Relaxed crystal structures

Ga3AlN4 (Cm), relaxed in r2SCANh:
{"group": "Cm", "cell": {"a": 11.614, "b": 3.157, "c": 5.465, "beta": 118.07}, "sites": [["Ga", "2a", 0, 0, 0], ["Ga", "2a", 0.2488, 0, 0.5819], ["Ga", "2a", 0.4979, 0, 0.4964], ["Al", "2a", 0.7482, 0, 0.0808], ["N", "2a", 0.1908, 0, 0.1839], ["N", "2a", 0.438, 0, 0.7713], ["N", "2a", 0.688, 0, 0.6936], ["N", "2a", 0.9334, 0, 0.2654]]}

Ga24Al7SbN32 (P1), relaxed in r2SCANh:
{"group": "P1", "cell": {"a": 9.848, "b": 9.79, "c": 9.896, "alpha": 80.07, "beta": 67.9, "gamma": 116.66}, "sites": [["Ga", "1a", 0.5, 0.75, 0.75], ["Ga", "1a", 0.1608, 0.3741, 0.9623], ["Ga", "1a", 0.5021, 0.5046, 0.0036], ["Ga", "1a", -0.0124, -0.0056, 0.0067], ["Ga", "1a", 0.6635, 0.6238, 0.2089], ["Ga", "1a", 0.9995, 0.7506, 0.2484], ["Ga", "1a", 0.5026, 0.2532, 0.2475], ["Ga", "1a", 0.167, 0.8742, 0.4565], ["Ga", "1a", 0.5009, 1.0007, 0.4978], ["Ga", "1a", 0.0014, 0.5019, 0.4985], ["Ga", "1a", 0.6696, 0.1287, 0.7043], ["Ga", "1a", 1.0002, 0.2494, 0.7495], ["Ga", "1a", 0.249, 0.1252, 0.6147], ["Ga", "1a", 0.9169, 0.7518, 0.8322], ["Ga", "1a", 0.2478, 0.8748, 0.8721], ["Ga", "1a", 0.7631, 0.3807, 0.8747], ["Ga", "1a", 0.4158, 1.003, 0.0841], ["Ga", "1a", 0.7494, 0.1255, 0.1252], ["Ga", "1a", 0.2509, 0.628, 0.124], ["Ga", "1a", 0.9161, 0.2504, 0.3322], ["Ga", "1a", 0.2479, 0.3754, 0.3748], ["Ga", "1a", 0.7498, 0.8762, 0.3756], ["Ga", "1a", 0.4176, 0.5028, 0.5756], ["Ga", "1a", 0.7573, 0.6318, 0.6202], ["Sb", "1a", 0.4095, 0.2696, 0.8269], ["Al", "1a", 0.9218, 0.5056, 0.0776], ["Al", "1a", 0.4163, 0.7528, 0.3305], ["Al", "1a", 0.9113, 0.9994, 0.588], ["Al", "1a", 0.1711, 0.6272, 0.7046], ["Al", "1a", 0.6636, 0.877, 0.9587], ["Al", "1a", 0.1546, 0.1194, 0.2232], ["Al", "1a", 0.6755, 0.3803, 0.4413], ["N", "1a", 0.1456, 0.169, 0.0407], ["N", "1a", 0.355, 0.5639, 0.9588], ["N", "1a", 0.1892, 0.4411, 0.7486], ["N", "1a", 0.6297, 0.4571, 0.8344], ["N", "1a", 0.701, 0.4446, 0.2372], ["N", "1a", 0.849, 0.8085, 0.2125], ["N", "1a", 0.6903, 0.6973, 0.999], ["N", "1a", 0.1042, 0.6891, 0.0807], ["N", "1a", 0.194, 0.6888, 0.4996], ["N", "1a", 0.3563, 0.0618, 0.4527], ["N", "1a", 0.1863, 0.9415, 0.2497], ["N", "1a", 0.6018, 0.9355, 0.3321], ["N", "1a", 0.6894, 0.9387, 0.7533], ["N", "1a", 0.857, 0.3161, 0.7068], ["N", "1a", 0.6889, 0.1934, 0.4968], ["N", "1a", 0.0976, 0.1852, 0.5823], ["N", "1a", 0.9545, 0.5716, 0.8712], ["N", "1a", 0.1072, 0.9461, 0.8311], ["N", "1a", 0.9422, 0.8217, 0.6222], ["N", "1a", 0.354, 0.8124, 0.7061], ["N", "1a", 0.4419, 0.8169, 0.1248], ["N", "1a", 0.6066, 0.1913, 0.081], ["N", "1a", 0.4387, 0.0678, 0.8727], ["N", "1a", 0.8475, 0.0608, 0.9578], ["N", "1a", 0.9344, 0.0605, 0.3867], ["N", "1a", 0.1047, 0.4406, 0.3312], ["N", "1a", 0.9348, 0.3193, 0.1252], ["N", "1a", 0.35, 0.3098, 0.209], ["N", "1a", 0.4531, 0.3238, 0.577], ["N", "1a", 0.6046, 0.6879, 0.5835], ["N", "1a", 0.4362, 0.5705, 0.3692], ["N", "1a", 0.852, 0.5604, 0.4565]]}

YGa24Al7N32 (P1), relaxed in r2SCANh:
{"group": "P1", "cell": {"a": 9.852, "b": 9.853, "c": 9.861, "alpha": 80.27, "beta": 67.95, "gamma": 117.06}, "sites": [["Ga", "1a", 0.5, 0.75, 0.75], ["Ga", "1a", 0.1578, 0.3764, 0.9637], ["Ga", "1a", 0.5015, 0.5045, 0.0021], ["Ga", "1a", -0.0116, -0.0029, 0.0065], ["Ga", "1a", 0.6632, 0.6243, 0.2096], ["Ga", "1a", 0.9982, 0.7497, 0.2494], ["Ga", "1a", 0.4998, 0.252, 0.2478], ["Ga", "1a", 0.1673, 0.8749, 0.4558], ["Ga", "1a", 0.4986, 0.9994, 0.4997], ["Ga", "1a", -0.0013, 0.5006, 0.4995], ["Ga", "1a", 0.6702, 0.1208, 0.7068], ["Ga", "1a", 0.9983, 0.2489, 0.7504], ["Ga", "1a", 0.2493, 0.127, 0.6164], ["Ga", "1a", 0.9185, 0.753, 0.8326], ["Ga", "1a", 0.2471, 0.865, 0.8756], ["Ga", "1a", 0.7568, 0.3808, 0.8745], ["Ga", "1a", 0.4158, 0.9947, 0.0868], ["Ga", "1a", 0.7467, 0.1243, 0.1258], ["Ga", "1a", 0.2488, 0.6258, 0.1264], ["Ga", "1a", 0.9128, 0.2492, 0.3344], ["Ga", "1a", 0.2467, 0.3746, 0.3752], ["Ga", "1a", 0.7484, 0.8761, 0.3765], ["Ga", "1a", 0.4162, 0.5045, 0.5766], ["Ga", "1a", 0.755, 0.6306, 0.6222], ["Y", "1a", 0.4067, 0.242, 0.8335], ["Al", "1a", 0.9152, 0.5013, 0.082], ["Al", "1a", 0.4147, 0.7499, 0.3335], ["Al", "1a", 0.9145, 0.9988, 0.5854], ["Al", "1a", 0.1671, 0.6246, 0.7057], ["Al", "1a", 0.6634, 0.8742, 0.9594], ["Al", "1a", 0.1561, 0.1224, 0.2175], ["Al", "1a", 0.6693, 0.3788, 0.4479], ["N", "1a", 0.1569, 0.181, 0.0275], ["N", "1a", 0.354, 0.5646, 0.9592], ["N", "1a", 0.1872, 0.441, 0.7497], ["N", "1a", 0.6221, 0.4564, 0.8334], ["N", "1a", 0.6947, 0.4422, 0.2433], ["N", "1a", 0.8504, 0.811, 0.212], ["N", "1a", 0.6911, 0.6968, 0.9996], ["N", "1a", 0.0981, 0.682, 0.0858], ["N", "1a", 0.1919, 0.6887, 0.4999], ["N", "1a", 0.3559, 0.0634, 0.4545], ["N", "1a", 0.1869, 0.9433, 0.2474], ["N", "1a", 0.6005, 0.935, 0.3334], ["N", "1a", 0.694, 0.9353, 0.7513], ["N", "1a", 0.8549, 0.3149, 0.7081], ["N", "1a", 0.6852, 0.1925, 0.5005], ["N", "1a", 0.098, 0.1852, 0.5829], ["N", "1a", 0.9498, 0.5699, 0.8734], ["N", "1a", 0.1127, 0.9481, 0.8331], ["N", "1a", 0.9437, 0.822, 0.6218], ["N", "1a", 0.352, 0.8079, 0.7051], ["N", "1a", 0.4413, 0.8108, 0.1293], ["N", "1a", 0.6044, 0.1902, 0.0817], ["N", "1a", 0.4408, 0.039, 0.8797], ["N", "1a", 0.8465, 0.06, 0.9585], ["N", "1a", 0.9358, 0.0622, 0.3834], ["N", "1a", 0.1025, 0.4383, 0.3334], ["N", "1a", 0.9306, 0.3176, 0.1274], ["N", "1a", 0.3492, 0.3101, 0.2087], ["N", "1a", 0.4473, 0.3254, 0.593], ["N", "1a", 0.6044, 0.6883, 0.5837], ["N", "1a", 0.4352, 0.5692, 0.371], ["N", "1a", 0.8505, 0.5602, 0.4577]]}

BiGa24Al7N32 (P1), relaxed in r2SCANh:
{"group": "P1", "cell": {"a": 9.867, "b": 9.859, "c": 9.878, "alpha": 80.19, "beta": 67.9, "gamma": 116.9}, "sites": [["Ga", "1a", 0.5, 0.75, 0.75], ["Ga", "1a", 0.1565, 0.3766, 0.9641], ["Ga", "1a", 0.5024, 0.5074, 0.004], ["Ga", "1a", -0.0138, -0.005, 0.0063], ["Ga", "1a", 0.6629, 0.6245, 0.2103], ["Ga", "1a", 0.9983, 0.7501, 0.2491], ["Ga", "1a", 0.5002, 0.2526, 0.2474], ["Ga", "1a", 0.1684, 0.8756, 0.4551], ["Ga", "1a", 0.4992, 1, 0.4991], ["Ga", "1a", -0.0012, 0.5009, 0.4994], ["Ga", "1a", 0.6713, 0.1219, 0.7055], ["Ga", "1a", 0.9985, 0.2493, 0.7502], ["Ga", "1a", 0.247, 0.1248, 0.6166], ["Ga", "1a", 0.9161, 0.7511, 0.8325], ["Ga", "1a", 0.245, 0.8651, 0.8747], ["Ga", "1a", 0.7612, 0.3822, 0.8749], ["Ga", "1a", 0.4155, 0.9955, 0.0872], ["Ga", "1a", 0.7471, 0.1248, 0.1257], ["Ga", "1a", 0.2488, 0.6263, 0.1261], ["Ga", "1a", 0.9132, 0.2496, 0.3339], ["Ga", "1a", 0.2466, 0.3749, 0.3753], ["Ga", "1a", 0.7486, 0.8765, 0.3762], ["Ga", "1a", 0.4161, 0.5052, 0.5757], ["Ga", "1a", 0.759, 0.6351, 0.6195], ["Bi", "1a", 0.413, 0.2518, 0.833], ["Al", "1a", 0.9163, 0.5028, 0.0815], ["Al", "1a", 0.4148, 0.7507, 0.3329], ["Al", "1a", 0.9142, 0.9996, 0.5859], ["Al", "1a", 0.1687, 0.6256, 0.705], ["Al", "1a", 0.6632, 0.8755, 0.9594], ["Al", "1a", 0.1545, 0.1215, 0.2196], ["Al", "1a", 0.6709, 0.3794, 0.4457], ["N", "1a", 0.1442, 0.1758, 0.0359], ["N", "1a", 0.3537, 0.564, 0.9592], ["N", "1a", 0.1874, 0.4411, 0.7494], ["N", "1a", 0.6369, 0.4704, 0.8333], ["N", "1a", 0.6956, 0.443, 0.2415], ["N", "1a", 0.8495, 0.81, 0.2127], ["N", "1a", 0.6911, 0.6987, 1.0007], ["N", "1a", 0.0985, 0.683, 0.0854], ["N", "1a", 0.1919, 0.6887, 0.4997], ["N", "1a", 0.3564, 0.0633, 0.4535], ["N", "1a", 0.1866, 0.9434, 0.2474], ["N", "1a", 0.6005, 0.9352, 0.333], ["N", "1a", 0.6933, 0.9351, 0.7517], ["N", "1a", 0.8547, 0.3151, 0.708], ["N", "1a", 0.6856, 0.1929, 0.4999], ["N", "1a", 0.0973, 0.1856, 0.5828], ["N", "1a", 0.9528, 0.571, 0.873], ["N", "1a", 0.1088, 0.9451, 0.8327], ["N", "1a", 0.9459, 0.8248, 0.62], ["N", "1a", 0.3528, 0.8086, 0.7046], ["N", "1a", 0.4408, 0.8114, 0.129], ["N", "1a", 0.6044, 0.1905, 0.0811], ["N", "1a", 0.4404, 0.0369, 0.8794], ["N", "1a", 0.8459, 0.0606, 0.958], ["N", "1a", 0.9344, 0.0617, 0.385], ["N", "1a", 0.1023, 0.4386, 0.3331], ["N", "1a", 0.9298, 0.3183, 0.1277], ["N", "1a", 0.3489, 0.3102, 0.2083], ["N", "1a", 0.4473, 0.3261, 0.584], ["N", "1a", 0.6041, 0.6877, 0.5838], ["N", "1a", 0.4347, 0.5698, 0.3704], ["N", "1a", 0.85, 0.5601, 0.4578]]}

Ga24Al7SbN32 (P1), no spin, relaxed in r2SCANh:
{"group": "P1", "cell": {"a": 9.847, "b": 9.79, "c": 9.896, "alpha": 80.07, "beta": 67.9, "gamma": 116.66}, "sites": [["Ga", "1a", 0.5, 0.75, 0.75], ["Ga", "1a", 0.1608, 0.3741, 0.9623], ["Ga", "1a", 0.5021, 0.5046, 0.0036], ["Ga", "1a", -0.0124, -0.0056, 0.0067], ["Ga", "1a", 0.6635, 0.6238, 0.209], ["Ga", "1a", 0.9995, 0.7506, 0.2484], ["Ga", "1a", 0.5026, 0.2532, 0.2475], ["Ga", "1a", 0.1671, 0.8742, 0.4565], ["Ga", "1a", 0.5009, 0.0008, 0.4978], ["Ga", "1a", 0.0014, 0.5019, 0.4985], ["Ga", "1a", 0.6696, 0.1288, 0.7043], ["Ga", "1a", 0.0002, 0.2494, 0.7495], ["Ga", "1a", 0.249, 0.1252, 0.6146], ["Ga", "1a", 0.917, 0.7519, 0.8322], ["Ga", "1a", 0.2478, 0.8748, 0.8721], ["Ga", "1a", 0.7631, 0.3808, 0.8747], ["Ga", "1a", 0.4158, 0.003, 0.0841], ["Ga", "1a", 0.7495, 0.1256, 0.1252], ["Ga", "1a", 0.2509, 0.628, 0.1239], ["Ga", "1a", 0.9161, 0.2504, 0.3321], ["Ga", "1a", 0.2479, 0.3754, 0.3748], ["Ga", "1a", 0.7498, 0.8762, 0.3756], ["Ga", "1a", 0.4176, 0.5028, 0.5756], ["Ga", "1a", 0.7573, 0.6318, 0.6202], ["Sb", "1a", 0.4095, 0.2696, 0.8269], ["Al", "1a", 0.9218, 0.5056, 0.0776], ["Al", "1a", 0.4163, 0.7528, 0.3305], ["Al", "1a", 0.9113, 0.9994, 0.588], ["Al", "1a", 0.1711, 0.6272, 0.7046], ["Al", "1a", 0.6636, 0.8771, 0.9587], ["Al", "1a", 0.1546, 0.1194, 0.2232], ["Al", "1a", 0.6755, 0.3804, 0.4413], ["N", "1a", 0.1456, 0.169, 0.0408], ["N", "1a", 0.355, 0.5638, 0.9588], ["N", "1a", 0.1892, 0.4411, 0.7486], ["N", "1a", 0.6297, 0.4571, 0.8343], ["N", "1a", 0.7011, 0.4446, 0.2372], ["N", "1a", 0.849, 0.8085, 0.2125], ["N", "1a", 0.6904, 0.6973, 0.999], ["N", "1a", 0.1043, 0.6891, 0.0807], ["N", "1a", 0.194, 0.6888, 0.4996], ["N", "1a", 0.3563, 0.0618, 0.4527], ["N", "1a", 0.1863, 0.9415, 0.2497], ["N", "1a", 0.6019, 0.9355, 0.3321], ["N", "1a", 0.6894, 0.9387, 0.7533], ["N", "1a", 0.857, 0.3161, 0.7068], ["N", "1a", 0.6889, 0.1934, 0.4968], ["N", "1a", 0.0976, 0.1853, 0.5823], ["N", "1a", 0.9544, 0.5717, 0.8711], ["N", "1a", 0.1073, 0.9461, 0.8311], ["N", "1a", 0.9422, 0.8217, 0.6222], ["N", "1a", 0.354, 0.8124, 0.7061], ["N", "1a", 0.4419, 0.8169, 0.1247], ["N", "1a", 0.6067, 0.1913, 0.081], ["N", "1a", 0.4387, 0.0678, 0.8727], ["N", "1a", 0.8475, 0.0608, 0.9578], ["N", "1a", 0.9344, 0.0605, 0.3867], ["N", "1a", 0.1047, 0.4406, 0.3312], ["N", "1a", 0.9348, 0.3193, 0.1252], ["N", "1a", 0.35, 0.3098, 0.209], ["N", "1a", 0.4532, 0.3238, 0.577], ["N", "1a", 0.6046, 0.6879, 0.5835], ["N", "1a", 0.4363, 0.5705, 0.3691], ["N", "1a", 0.852, 0.5604, 0.4565]]}

BiGa24Al7N32 (P1), no spin, relaxed in r2SCANh:
{"group": "P1", "cell": {"a": 9.867, "b": 9.859, "c": 9.878, "alpha": 80.18, "beta": 67.9, "gamma": 116.9}, "sites": [["Ga", "1a", 0.5, 0.75, 0.75], ["Ga", "1a", 0.1566, 0.3766, 0.9641], ["Ga", "1a", 0.5024, 0.5074, 0.004], ["Ga", "1a", -0.0138, -0.005, 0.0062], ["Ga", "1a", 0.6629, 0.6245, 0.2103], ["Ga", "1a", 0.9983, 0.7501, 0.2491], ["Ga", "1a", 0.5002, 0.2526, 0.2474], ["Ga", "1a", 0.1684, 0.8756, 0.4551], ["Ga", "1a", 0.4992, 0, 0.4991], ["Ga", "1a", -0.0012, 0.5009, 0.4994], ["Ga", "1a", 0.6713, 0.1219, 0.7055], ["Ga", "1a", -0.0015, 0.2493, 0.7502], ["Ga", "1a", 0.247, 0.1248, 0.6166], ["Ga", "1a", 0.9161, 0.7511, 0.8324], ["Ga", "1a", 0.245, 0.8651, 0.8747], ["Ga", "1a", 0.7612, 0.3822, 0.8749], ["Ga", "1a", 0.4155, 0.9955, 0.0872], ["Ga", "1a", 0.7471, 0.1248, 0.1257], ["Ga", "1a", 0.2488, 0.6263, 0.1261], ["Ga", "1a", 0.9132, 0.2496, 0.3339], ["Ga", "1a", 0.2466, 0.3749, 0.3753], ["Ga", "1a", 0.7486, 0.8765, 0.3762], ["Ga", "1a", 0.4161, 0.5052, 0.5757], ["Ga", "1a", 0.759, 0.6351, 0.6195], ["Bi", "1a", 0.413, 0.2518, 0.833], ["Al", "1a", 0.9163, 0.5028, 0.0815], ["Al", "1a", 0.4148, 0.7507, 0.3329], ["Al", "1a", 0.9142, -0.0004, 0.5859], ["Al", "1a", 0.1687, 0.6256, 0.705], ["Al", "1a", 0.6632, 0.8755, 0.9594], ["Al", "1a", 0.1545, 0.1216, 0.2196], ["Al", "1a", 0.6709, 0.3794, 0.4457], ["N", "1a", 0.1442, 0.1758, 0.0359], ["N", "1a", 0.3537, 0.564, 0.9592], ["N", "1a", 0.1875, 0.4411, 0.7494], ["N", "1a", 0.6369, 0.4704, 0.8332], ["N", "1a", 0.6956, 0.443, 0.2415], ["N", "1a", 0.8495, 0.81, 0.2127], ["N", "1a", 0.6911, 0.6987, 0.0007], ["N", "1a", 0.0985, 0.683, 0.0854], ["N", "1a", 0.1919, 0.6887, 0.4997], ["N", "1a", 0.3564, 0.0633, 0.4535], ["N", "1a", 0.1866, 0.9434, 0.2474], ["N", "1a", 0.6005, 0.9352, 0.333], ["N", "1a", 0.6933, 0.9351, 0.7517], ["N", "1a", 0.8547, 0.3151, 0.708], ["N", "1a", 0.6856, 0.1929, 0.4999], ["N", "1a", 0.0973, 0.1856, 0.5828], ["N", "1a", 0.9528, 0.571, 0.873], ["N", "1a", 0.1088, 0.9451, 0.8327], ["N", "1a", 0.946, 0.8248, 0.62], ["N", "1a", 0.3528, 0.8086, 0.7046], ["N", "1a", 0.4408, 0.8114, 0.129], ["N", "1a", 0.6044, 0.1905, 0.0811], ["N", "1a", 0.4404, 0.0369, 0.8794], ["N", "1a", 0.8459, 0.0606, 0.958], ["N", "1a", 0.9344, 0.0617, 0.385], ["N", "1a", 0.1023, 0.4386, 0.3331], ["N", "1a", 0.9299, 0.3183, 0.1277], ["N", "1a", 0.3489, 0.3102, 0.2083], ["N", "1a", 0.4473, 0.3261, 0.584], ["N", "1a", 0.6041, 0.6877, 0.5838], ["N", "1a", 0.4347, 0.5698, 0.3704], ["N", "1a", 0.85, 0.5601, 0.4578]]}

InGa24Al7N32 (P1), relaxed in r2SCANh:
{"group": "P1", "cell": {"a": 9.836, "b": 9.838, "c": 9.839, "alpha": 80.21, "beta": 67.85, "gamma": 116.92}, "sites": [["Ga", "1a", 0.5, 0.75, 0.75], ["Ga", "1a", 0.1607, 0.3759, 0.9612], ["Ga", "1a", 0.5002, 0.5029, 0.0025], ["Ga", "1a", -0.0071, -0.0026, 0.003], ["Ga", "1a", 0.6642, 0.6242, 0.2094], ["Ga", "1a", 0.9983, 0.7488, 0.2496], ["Ga", "1a", 0.4999, 0.2512, 0.2486], ["Ga", "1a", 0.167, 0.8746, 0.4566], ["Ga", "1a", 0.4985, 0.9986, 0.4999], ["Ga", "1a", -0.0009, 0.5004, 0.4999], ["Ga", "1a", 0.6688, 0.122, 0.707], ["Ga", "1a", 0.9983, 0.2483, 0.7502], ["Ga", "1a", 0.2481, 0.1248, 0.6207], ["Ga", "1a", 0.9166, 0.7506, 0.8329], ["Ga", "1a", 0.2462, 0.8674, 0.8753], ["Ga", "1a", 0.7556, 0.3788, 0.875], ["Ga", "1a", 0.4155, 0.996, 0.086], ["Ga", "1a", 0.7472, 0.1234, 0.1256], ["Ga", "1a", 0.2491, 0.6255, 0.1259], ["Ga", "1a", 0.914, 0.2491, 0.3339], ["Ga", "1a", 0.2472, 0.3736, 0.3753], ["Ga", "1a", 0.749, 0.8758, 0.3757], ["Ga", "1a", 0.4156, 0.5026, 0.5794], ["Ga", "1a", 0.754, 0.6295, 0.622], ["In", "1a", 0.4141, 0.2484, 0.8334], ["Al", "1a", 0.9149, 0.4998, 0.083], ["Al", "1a", 0.4148, 0.749, 0.3334], ["Al", "1a", 0.9148, 0.9987, 0.5844], ["Al", "1a", 0.1665, 0.6241, 0.7067], ["Al", "1a", 0.6642, 0.874, 0.959], ["Al", "1a", 0.1601, 0.1225, 0.2139], ["Al", "1a", 0.6679, 0.3763, 0.4523], ["N", "1a", 0.1679, 0.1828, 0.0185], ["N", "1a", 0.354, 0.5637, 0.9589], ["N", "1a", 0.1866, 0.4407, 0.7494], ["N", "1a", 0.6199, 0.4537, 0.8334], ["N", "1a", 0.6934, 0.4404, 0.2467], ["N", "1a", 0.8521, 0.8117, 0.2106], ["N", "1a", 0.6893, 0.6946, 1], ["N", "1a", 0.0986, 0.682, 0.0851], ["N", "1a", 0.1919, 0.6884, 0.5003], ["N", "1a", 0.3554, 0.0631, 0.4559], ["N", "1a", 0.1866, 0.9418, 0.2483], ["N", "1a", 0.6002, 0.9339, 0.3334], ["N", "1a", 0.6932, 0.9362, 0.7511], ["N", "1a", 0.8545, 0.3139, 0.7083], ["N", "1a", 0.6857, 0.1913, 0.5], ["N", "1a", 0.0986, 0.1842, 0.5831], ["N", "1a", 0.9473, 0.5673, 0.8746], ["N", "1a", 0.1074, 0.9419, 0.8331], ["N", "1a", 0.9416, 0.8201, 0.6222], ["N", "1a", 0.3513, 0.8077, 0.7064], ["N", "1a", 0.4416, 0.8115, 0.1279], ["N", "1a", 0.6043, 0.1891, 0.0823], ["N", "1a", 0.4387, 0.0463, 0.8781], ["N", "1a", 0.8479, 0.0592, 0.9584], ["N", "1a", 0.9385, 0.0626, 0.3799], ["N", "1a", 0.1031, 0.4381, 0.3335], ["N", "1a", 0.9326, 0.3163, 0.1263], ["N", "1a", 0.3496, 0.3092, 0.2085], ["N", "1a", 0.4447, 0.3208, 0.6037], ["N", "1a", 0.6044, 0.6881, 0.5835], ["N", "1a", 0.4354, 0.5673, 0.3723], ["N", "1a", 0.8502, 0.5591, 0.4582]]}

Ga24Al7BN32 (P1), relaxed in r2SCANh:
{"group": "P1", "cell": {"a": 9.749, "b": 9.743, "c": 9.748, "alpha": 80.21, "beta": 67.81, "gamma": 116.89}, "sites": [["Ga", "1a", 0.5, 0.75, 0.75], ["Ga", "1a", 0.1718, 0.3708, 0.9542], ["Ga", "1a", 0.4951, 0.4899, -0.0022], ["Ga", "1a", 0.0088, 0.0028, -0.0042], ["Ga", "1a", 0.6666, 0.6224, 0.2075], ["Ga", "1a", 0.9978, 0.745, 0.2509], ["Ga", "1a", 0.5002, 0.2484, 0.2519], ["Ga", "1a", 0.1636, 0.8722, 0.4605], ["Ga", "1a", 0.4978, 0.9952, 0.5005], ["Ga", "1a", 0.0012, 0.4994, 0.5002], ["Ga", "1a", 0.6616, 0.1261, 0.7095], ["Ga", "1a", 0.9978, 0.2454, 0.7502], ["Ga", "1a", 0.2518, 0.1246, 0.6308], ["Ga", "1a", 0.9131, 0.7452, 0.8341], ["Ga", "1a", 0.2501, 0.8783, 0.8749], ["Ga", "1a", 0.7428, 0.3695, 0.8752], ["Ga", "1a", 0.4152, 1.0021, 0.0804], ["Ga", "1a", 0.7496, 0.1207, 0.1245], ["Ga", "1a", 0.251, 0.6243, 0.1238], ["Ga", "1a", 0.9174, 0.2478, 0.3325], ["Ga", "1a", 0.2495, 0.3703, 0.3753], ["Ga", "1a", 0.7512, 0.8737, 0.374], ["Ga", "1a", 0.4149, 0.4931, 0.5891], ["Ga", "1a", 0.7407, 0.6131, 0.6288], ["B", "1a", 0.4171, 0.2477, 0.834], ["Al", "1a", 0.9151, 0.4953, 0.084], ["Al", "1a", 0.4152, 0.7463, 0.3336], ["Al", "1a", 0.9152, 0.9966, 0.5823], ["Al", "1a", 0.1632, 0.6211, 0.7106], ["Al", "1a", 0.6656, 0.8714, 0.9578], ["Al", "1a", 0.1717, 0.123, 0.2017], ["Al", "1a", 0.6619, 0.3682, 0.4663], ["N", "1a", 0.2194, 0.1933, -0.0187], ["N", "1a", 0.3553, 0.5616, 0.9575], ["N", "1a", 0.1861, 0.4386, 0.7492], ["N", "1a", 0.5793, 0.41, 0.8338], ["N", "1a", 0.6915, 0.4353, 0.256], ["N", "1a", 0.8577, 0.814, 0.2056], ["N", "1a", 0.6827, 0.6843, 0.999], ["N", "1a", 0.1022, 0.6836, 0.0816], ["N", "1a", 0.1931, 0.6877, 0.5017], ["N", "1a", 0.3536, 0.0623, 0.4613], ["N", "1a", 0.1862, 0.9374, 0.2504], ["N", "1a", 0.6006, 0.9312, 0.3335], ["N", "1a", 0.6916, 0.9403, 0.7505], ["N", "1a", 0.8546, 0.3116, 0.7084], ["N", "1a", 0.6874, 0.188, 0.4985], ["N", "1a", 0.102, 0.1807, 0.5841], ["N", "1a", 0.9368, 0.5578, 0.8774], ["N", "1a", 0.1009, 0.9327, 0.8336], ["N", "1a", 0.9305, 0.8087, 0.6265], ["N", "1a", 0.349, 0.8077, 0.7111], ["N", "1a", 0.4433, 0.8149, 0.1236], ["N", "1a", 0.6048, 0.1863, 0.0846], ["N", "1a", 0.4339, 0.0855, 0.8699], ["N", "1a", 0.8529, 0.0558, 0.9585], ["N", "1a", 0.9473, 0.0634, 0.3709], ["N", "1a", 0.1065, 0.4376, 0.3331], ["N", "1a", 0.9412, 0.3133, 0.1218], ["N", "1a", 0.3512, 0.3058, 0.2084], ["N", "1a", 0.4396, 0.3037, 0.6507], ["N", "1a", 0.6046, 0.6872, 0.5835], ["N", "1a", 0.4375, 0.5618, 0.377], ["N", "1a", 0.8503, 0.5557, 0.4593]]}

LuGa24Al7N32 (P1), relaxed in r2SCANh:
{"group": "P1", "cell": {"a": 9.844, "b": 9.844, "c": 9.852, "alpha": 80.26, "beta": 67.93, "gamma": 117.04}, "sites": [["Ga", "1a", 0.5, 0.75, 0.75], ["Ga", "1a", 0.1592, 0.3761, 0.9627], ["Ga", "1a", 0.5006, 0.5031, 0.002], ["Ga", "1a", -0.0096, -0.0026, 0.0053], ["Ga", "1a", 0.6636, 0.6241, 0.2095], ["Ga", "1a", 0.9983, 0.7492, 0.2495], ["Ga", "1a", 0.4998, 0.2515, 0.2482], ["Ga", "1a", 0.1669, 0.8746, 0.4564], ["Ga", "1a", 0.4986, 0.999, 0.4998], ["Ga", "1a", -0.0011, 0.5004, 0.4996], ["Ga", "1a", 0.6696, 0.1214, 0.7069], ["Ga", "1a", 0.9983, 0.2486, 0.7504], ["Ga", "1a", 0.2492, 0.1264, 0.618], ["Ga", "1a", 0.9177, 0.752, 0.8328], ["Ga", "1a", 0.2471, 0.8661, 0.8755], ["Ga", "1a", 0.7556, 0.3795, 0.8747], ["Ga", "1a", 0.4157, 0.9953, 0.0864], ["Ga", "1a", 0.747, 0.1239, 0.1257], ["Ga", "1a", 0.249, 0.6256, 0.1262], ["Ga", "1a", 0.9135, 0.2491, 0.3341], ["Ga", "1a", 0.2469, 0.3741, 0.3753], ["Ga", "1a", 0.7487, 0.8759, 0.3762], ["Ga", "1a", 0.416, 0.5036, 0.5778], ["Ga", "1a", 0.7539, 0.6292, 0.6225], ["Lu", "1a", 0.4084, 0.2433, 0.8334], ["Al", "1a", 0.9151, 0.5007, 0.0823], ["Al", "1a", 0.4148, 0.7496, 0.3335], ["Al", "1a", 0.9145, 0.9985, 0.5851], ["Al", "1a", 0.1667, 0.6243, 0.7062], ["Al", "1a", 0.6636, 0.874, 0.9592], ["Al", "1a", 0.1577, 0.1224, 0.2161], ["Al", "1a", 0.6687, 0.3777, 0.4497], ["N", "1a", 0.1626, 0.182, 0.0233], ["N", "1a", 0.3541, 0.5644, 0.9591], ["N", "1a", 0.187, 0.4409, 0.7496], ["N", "1a", 0.6185, 0.4523, 0.8334], ["N", "1a", 0.6943, 0.4415, 0.2446], ["N", "1a", 0.8511, 0.8113, 0.2114], ["N", "1a", 0.6901, 0.6954, 0.9996], ["N", "1a", 0.0985, 0.6821, 0.0854], ["N", "1a", 0.192, 0.6886, 0.5001], ["N", "1a", 0.3557, 0.0632, 0.4552], ["N", "1a", 0.1868, 0.9426, 0.248], ["N", "1a", 0.6005, 0.9346, 0.3334], ["N", "1a", 0.6937, 0.9358, 0.7513], ["N", "1a", 0.855, 0.3145, 0.7081], ["N", "1a", 0.6857, 0.1921, 0.5001], ["N", "1a", 0.0984, 0.1847, 0.5831], ["N", "1a", 0.9484, 0.5686, 0.8739], ["N", "1a", 0.1109, 0.9459, 0.8331], ["N", "1a", 0.9423, 0.8206, 0.6224], ["N", "1a", 0.3517, 0.8078, 0.7057], ["N", "1a", 0.4415, 0.8112, 0.1287], ["N", "1a", 0.6045, 0.1897, 0.0821], ["N", "1a", 0.4401, 0.0432, 0.8789], ["N", "1a", 0.8472, 0.0596, 0.9585], ["N", "1a", 0.937, 0.0623, 0.3821], ["N", "1a", 0.103, 0.4383, 0.3334], ["N", "1a", 0.9318, 0.3171, 0.1268], ["N", "1a", 0.3494, 0.3096, 0.2089], ["N", "1a", 0.4465, 0.3234, 0.5982], ["N", "1a", 0.6045, 0.6883, 0.5836], ["N", "1a", 0.4354, 0.5684, 0.3716], ["N", "1a", 0.8506, 0.5598, 0.4578]]}
